Relaxed structures from a DFT study of interstitial F in amorphous In-Zn oxide (In:Zn = 1:3)

They can include metastable forms and reference structures, such as a clean host or a free molecule. Learned potentials proposed many of the starting structures, and made any amorphous part.

A periodic cell (FIn18O81Zn54, charge -1), relaxed in r2SCAN:
154
Lattice="12.2725 0 0 0 12.2725 0 0 0 12.2725" pbc="T T T"
Zn 2.09 0.549 0.04
O 0.344 9.157 0.056
O 7.033 1.838 0.196
O 9.866 6.404 0.238
O 9.168 11.442 0.193
Zn 2.346 9.336 0.288
O 0.034 12.122 0.346
In 9.077 1.28 0.422
Zn 3.172 3.155 0.447
Zn 5.385 4.96 0.586
O 4.77 6.821 0.616
O 10.873 2.396 0.839
In 10.471 4.452 0.78
Zn 8.958 8.102 0.845
O 0.318 4.515 1.134
O 7.252 5.16 1.231
O 1.966 7.418 1.259
O 10.232 9.423 1.446
Zn 5.3 11.053 1.406
O 2.049 1.889 1.511
O 3.952 9.602 1.518
Zn 5.773 2.261 1.633
O 4.472 3.717 1.812
Zn 11.964 8.546 1.795
Zn 0.283 2.66 2.095
Zn 9.125 10.868 2.232
Zn 0.469 11.962 2.24
O 5.087 0.499 2.303
Zn 1.036 5.915 2.257
O 7.075 10.679 2.346
O 8.866 0.637 2.411
In 3.769 7.458 2.434
Zn 6.97 6.545 2.468
O 8.335 7.925 2.738
O 9.928 4.659 2.796
Zn 3.296 1.074 2.905
Zn 8.033 4.094 2.877
Zn 7.041 0.398 3.048
O 11.933 7.131 3.124
F 12.178 10.201 3.092
O 12.001 1.16 3.22
O 6.967 2.593 3.189
O 2.717 5.759 3.209
O 2.208 11.735 3.247
Zn 3.379 10.234 3.283
O 5.629 7.423 3.519
In 9.82 6.708 3.744
In 6.787 9.212 3.74
Zn 10.161 0.81 3.808
In 3.685 4.158 3.897
O 2.732 8.495 3.991
O 7.882 5.643 4.139
O 0.522 3.622 4.321
Zn 10.893 3.927 4.35
O 3.905 2.145 4.434
O 9.501 11.252 4.403
Zn 0.978 7.875 4.482
O 4.902 9.994 4.6
O 6.692 0.334 4.973
Zn 0.138 1.778 5.102
In 6.107 2.493 5.091
O 5.389 4.555 5.052
Zn 1.607 11.378 5.091
O 10.325 2.222 5.175
Zn 6.247 6.282 5.204
O 10.26 8.192 5.233
In 11.03 10.247 5.375
Zn 5.04 11.769 5.369
O 10.335 5.354 5.602
Zn 3.754 8.492 5.582
O 0.761 9.562 5.596
O 12.144 12.075 5.613
O 7.552 9.478 5.68
Zn 8.108 11.459 5.818
Zn 1.035 4.748 5.861
Zn 8.437 4.849 5.917
O 2.897 4.24 5.996
O 0.965 6.697 6.047
O 3.232 12.151 6.019
Zn 11.417 7.002 6.319
O 7.672 3.151 6.397
O 5.023 7.31 6.46
In 3.214 2.204 6.57
O 7.696 6.442 6.742
Zn 6.013 9.019 6.804
O 1.174 1.86 6.887
Zn 4.105 5.462 6.854
In 8.892 8.272 6.925
O 5.247 1.825 6.984
In 9.424 2.057 7.024
O 3.272 9.143 7.436
Zn 1.26 9.295 7.406
O 10.152 10.023 7.401
O 5.677 10.925 7.412
Zn 0.213 0.143 7.482
O 8.297 0.28 7.483
O 0.17 4.604 7.756
Zn 10.532 5.122 7.829
In 3.546 11.205 7.852
Zn 6.45 3.115 8.013
O 10.374 7.068 8
Zn 6.327 0.501 8.1
O 5.519 4.762 8.132
O 11.001 1.165 8.166
O 1.467 11.148 8.248
O 9.428 3.703 8.363
O 7.283 8.505 8.4
O 2.923 6.072 8.508
Zn 0.948 6.266 8.513
In 6.824 6.363 8.659
In 0.705 2.788 8.758
O 2.932 3.055 8.779
O 0.603 8.241 8.817
Zn 11.115 9.167 8.895
In 3.69 7.94 9.145
Zn 6.456 10.229 9.129
In 9.673 11.982 9.141
O 4.357 0.056 9.376
O 6.685 1.873 9.534
In 4.071 4.683 9.762
Zn 3.198 1.537 9.911
O 8.115 10.738 9.883
O 11.41 10.972 9.923
O 5.22 6.723 9.994
Zn 9.994 3.072 10.062
O 8.338 6.458 10.114
O 4.99 9.394 10.072
Zn 1.021 11.441 10.146
Zn 8.376 8.6 10.16
O 1.241 1.149 10.274
O 12.26 6.178 10.45
O 11.928 3.308 10.515
Zn 10.374 6.686 10.519
O 10.256 8.654 10.606
O 9.883 1.21 10.699
Zn 0.651 7.981 10.82
O 2.631 8.05 10.937
Zn 4.206 10.952 10.884
Zn 7.204 3.156 10.973
O 5.579 4.153 11.126
Zn 5.689 1.053 11.186
Zn 0.708 4.668 11.436
Zn 11.796 1.475 11.493
O 8.949 3.847 11.542
O 2.688 4.669 11.495
Zn 5.656 7.95 11.498
O 2.427 11.059 11.509
O 3.859 1.593 11.729
Zn 8.085 5.642 11.82
Zn 7.555 10.684 11.823
O 7.429 8.656 11.946
In 10.963 10.44 11.94
O 5.807 11.474 11.851
Zn 2.926 6.51 12.082

A periodic cell (FIn18O81Zn54, charge -1), relaxed in HSE06:
154
Lattice="12.2725 0 0 0 12.2725 0 0 0 12.2725" pbc="T T T"
Zn 2.089 0.558 0.003
O 0.344 9.165 0.051
O 7.058 1.843 0.201
O 9.86 6.396 0.242
O 9.174 11.439 0.18
Zn 2.348 9.341 0.277
O 0.036 12.131 0.337
In 9.085 1.261 0.426
Zn 3.192 3.147 0.442
Zn 5.389 4.966 0.595
O 4.766 6.826 0.624
O 10.854 2.403 0.82
In 10.451 4.452 0.795
Zn 8.964 8.105 0.847
O 0.291 4.516 1.133
O 7.251 5.17 1.241
O 1.964 7.416 1.262
O 10.235 9.431 1.434
Zn 5.313 11.049 1.406
O 2.049 1.882 1.491
O 3.951 9.602 1.517
Zn 5.796 2.255 1.649
O 4.487 3.705 1.808
Zn 11.963 8.551 1.79
Zn 0.271 2.638 2.053
Zn 9.119 10.859 2.226
Zn 0.476 11.976 2.239
O 5.097 0.495 2.303
Zn 1.032 5.913 2.258
O 8.876 0.612 2.408
In 3.759 7.455 2.432
O 7.075 10.661 2.365
Zn 6.983 6.557 2.477
O 8.348 7.928 2.745
O 9.922 4.662 2.803
Zn 3.302 1.074 2.894
Zn 8.016 4.109 2.886
Zn 7.051 0.383 3.062
O 11.922 7.13 3.119
F 12.209 10.2 3.058
O 11.994 1.17 3.215
O 6.989 2.577 3.202
O 2.735 5.736 3.177
Zn 3.37 10.22 3.276
O 2.217 11.737 3.25
O 5.623 7.428 3.509
In 6.779 9.201 3.746
Zn 10.16 0.8 3.819
In 9.818 6.707 3.753
In 3.712 4.164 3.895
O 2.725 8.483 3.987
O 7.886 5.656 4.145
O 3.895 2.156 4.426
O 0.505 3.624 4.367
Zn 10.88 3.924 4.363
O 9.511 11.251 4.431
Zn 0.96 7.891 4.48
O 4.896 9.983 4.601
O 6.687 0.33 4.981
O 5.419 4.53 5.014
Zn 0.116 1.788 5.112
In 6.116 2.483 5.089
Zn 1.598 11.389 5.087
O 10.302 2.216 5.184
Zn 6.232 6.272 5.203
O 10.256 8.189 5.231
In 11.02 10.253 5.413
Zn 5.042 11.751 5.378
O 10.322 5.351 5.611
Zn 3.746 8.495 5.579
O 0.741 9.572 5.6
O 12.146 12.086 5.617
O 7.551 9.457 5.672
Zn 8.1 11.447 5.831
Zn 1.054 4.763 5.87
Zn 8.421 4.851 5.926
O 2.923 4.25 5.994
O 0.958 6.71 6.04
O 3.232 12.152 6.022
Zn 11.409 7.002 6.319
O 7.665 3.143 6.403
O 5.008 7.305 6.446
In 3.214 2.21 6.541
O 7.678 6.441 6.751
Zn 6.019 9.003 6.799
O 1.19 1.874 6.921
Zn 4.08 5.484 6.896
In 8.891 8.249 6.919
O 5.232 1.833 6.969
In 9.407 2.039 7.028
O 3.274 9.139 7.45
Zn 1.266 9.299 7.408
O 10.139 9.993 7.395
O 5.668 10.911 7.407
Zn 0.211 0.164 7.489
O 8.275 0.276 7.493
O 0.195 4.617 7.768
Zn 10.549 5.1 7.807
In 3.538 11.2 7.838
Zn 6.424 3.121 8.002
O 10.364 7.05 7.994
Zn 6.309 0.509 8.094
O 5.517 4.778 8.145
O 10.952 1.114 8.153
O 1.469 11.152 8.239
O 9.45 3.683 8.349
O 7.284 8.499 8.39
O 2.924 6.085 8.537
Zn 0.943 6.281 8.539
In 6.822 6.369 8.665
In 0.777 2.832 8.771
O 2.962 3.078 8.796
O 0.585 8.253 8.816
Zn 11.099 9.172 8.904
Zn 6.452 10.213 9.116
In 3.691 7.949 9.159
In 9.656 11.987 9.157
O 4.357 0.043 9.348
O 6.664 1.885 9.533
In 4.086 4.699 9.782
Zn 3.222 1.532 9.895
O 8.11 10.735 9.87
O 11.397 10.978 9.933
O 5.22 6.737 9.988
Zn 10.012 3.072 10.057
O 8.324 6.463 10.11
O 4.986 9.395 10.076
Zn 1.019 11.443 10.135
Zn 8.373 8.59 10.16
O 1.26 1.151 10.263
O 11.954 3.3 10.494
O 12.26 6.182 10.463
Zn 10.371 6.693 10.533
O 10.251 8.656 10.612
O 9.87 1.212 10.702
Zn 0.65 7.988 10.818
O 2.628 8.049 10.934
Zn 4.216 10.969 10.873
Zn 7.212 3.153 10.975
O 5.603 4.184 11.126
Zn 5.709 1.054 11.201
Zn 0.706 4.669 11.446
Zn 11.786 1.468 11.466
O 8.962 3.865 11.525
O 2.694 4.673 11.5
Zn 5.649 7.957 11.503
O 2.434 11.059 11.495
O 3.874 1.594 11.712
Zn 8.088 5.638 11.818
Zn 7.562 10.676 11.805
O 7.43 8.652 11.945
In 10.971 10.446 11.942
O 5.816 11.475 11.852
Zn 2.93 6.517 12.088
